Relaxed structures: Fm-3m KCl(100) on P-3m1 SnS2(0001)

3 cells of KCl(100) on 5 of SnS2(0001), with [001] along [1-100]; the film is strained by +1.7% and −2.1% in the plane and +0.3% along its normal. The learned potential PET-MAD placed the film on the substrate, for up to three pairs of terminations. DFT then relaxed up to 6 Å on each side of the interface, with the rest of the substrate held and the rest of the film rigid, and the same atoms of each slab alone.

The interface (18 Cl, 18 K, 40 S and 20 Sn atoms), relaxed in r2SCAN+rVV10:
96
Lattice="0 6.3461 0 -9.1599 -3.1731 0 0 0 53.76" pbc="T T F"
S -7.326 -2.113 7.141
S -9.158 1.06 7.141
S -5.494 1.06 7.141
S -1.83 1.06 7.141
S -3.662 4.234 7.141
Sn -9.158 -3.17 8.606
Sn -7.326 0.003 8.606
Sn -3.662 0.003 8.606
Sn -5.494 3.176 8.606
Sn -1.83 3.176 8.606
S -5.496 -1.055 10.069
S -7.328 2.118 10.069
S -3.664 2.118 10.069
S 0 2.118 10.069
S -1.832 5.291 10.069
S -7.328 -2.115 13.066
S -5.496 1.058 13.066
S -1.832 1.058 13.066
S -3.664 4.231 13.066
S 0 4.231 13.066
Sn -7.328 0 14.53
Sn -3.664 0 14.53
Sn 0 0 14.53
Sn -5.496 3.173 14.53
Sn -1.832 3.173 14.53
S -5.496 -1.058 15.993
S -7.328 2.115 15.993
S -3.664 2.115 15.993
S 0 2.115 15.993
S -1.832 5.288 15.993
S -7.328 -2.115 18.994
S -5.496 1.058 18.994
S -1.832 1.058 18.994
S -3.664 4.231 18.994
S 0 4.231 18.994
Sn -7.328 0 20.458
Sn -3.664 0 20.458
Sn 0 0 20.458
Sn -5.496 3.173 20.458
Sn -1.832 3.173 20.458
S -5.496 -1.058 21.922
S -7.328 2.115 21.922
S -3.664 2.115 21.922
S 0 2.115 21.922
S -1.832 5.288 21.922
S -7.311 -2.139 24.922
S -5.478 1.045 24.934
S -1.845 1.044 24.932
S -3.662 4.221 24.939
S -0.007 4.207 24.922
Sn -7.319 -0.018 26.372
Sn -3.661 -0.021 26.416
Sn -5.489 3.155 26.401
Sn -1.832 3.156 26.398
Sn 0 6.329 26.37
S -9.149 -1.099 27.844
S -7.332 2.075 27.846
S -5.495 -1.069 27.866
S -3.661 2.119 27.868
S -1.824 5.275 27.865
Cl -3.596 0.436 31.011
K -6.649 0.471 30.995
K -0.543 0.473 30.995
K -3.596 3.636 31.007
Cl -6.649 3.655 31.01
Cl -0.544 3.661 31.011
Cl -6.649 0.459 34.103
K -3.596 0.45 34.108
Cl -0.543 0.461 34.104
K -6.65 3.632 34.107
Cl -3.596 3.622 34.108
K -0.542 3.633 34.107
K -6.65 0.452 37.226
Cl -3.596 0.452 37.226
K -0.543 0.452 37.226
Cl -6.65 3.625 37.226
K -3.596 3.625 37.226
Cl -0.543 3.625 37.226
Cl -6.65 0.452 40.357
K -3.596 0.452 40.357
Cl -0.543 0.452 40.357
K -6.65 3.625 40.357
Cl -3.596 3.625 40.357
K -0.543 3.625 40.357
K -6.641 0.459 43.484
Cl -3.59 0.456 43.484
K -0.535 0.459 43.484
Cl -6.643 3.629 43.484
K -3.588 3.632 43.484
Cl -0.536 3.629 43.484
Cl -6.647 0.456 46.605
K -3.594 0.457 46.579
Cl -0.54 0.456 46.605
K -6.647 3.63 46.579
Cl -3.594 3.629 46.605
K -0.54 3.63 46.579

The strained slab of Fm-3m KCl(100) alone (18 Cl and 18 K atoms), relaxed in r2SCAN+rVV10:
36
Lattice="0 6.3461 0 -9.1599 -3.1731 0 0 0 28.8" pbc="T T F"
Cl -3.59 0.448 6.586
K -0.537 0.436 6.62
K -6.643 0.451 6.622
Cl -6.646 3.62 6.593
K -3.593 3.621 6.609
Cl -0.538 3.615 6.586
Cl -6.646 0.447 9.711
K -3.595 0.441 9.706
Cl -0.541 0.447 9.709
K -6.644 3.624 9.71
Cl -3.597 3.613 9.704
K -0.538 3.624 9.706
K -6.651 0.439 12.835
Cl -3.598 0.438 12.835
K -0.544 0.438 12.835
Cl -6.651 3.612 12.835
K -3.598 3.612 12.835
Cl -0.544 3.612 12.835
Cl -6.651 0.439 15.966
K -3.598 0.438 15.966
Cl -0.544 0.438 15.966
K -6.651 3.612 15.966
Cl -3.598 3.612 15.966
K -0.544 3.612 15.966
K -6.643 0.446 19.093
Cl -3.591 0.442 19.093
K -0.536 0.446 19.093
Cl -6.644 3.615 19.093
K -3.589 3.619 19.093
Cl -0.537 3.615 19.093
Cl -6.648 0.442 22.214
K -3.595 0.443 22.187
Cl -0.541 0.442 22.214
K -6.648 3.616 22.187
Cl -3.595 3.615 22.214
K -0.541 3.616 22.187
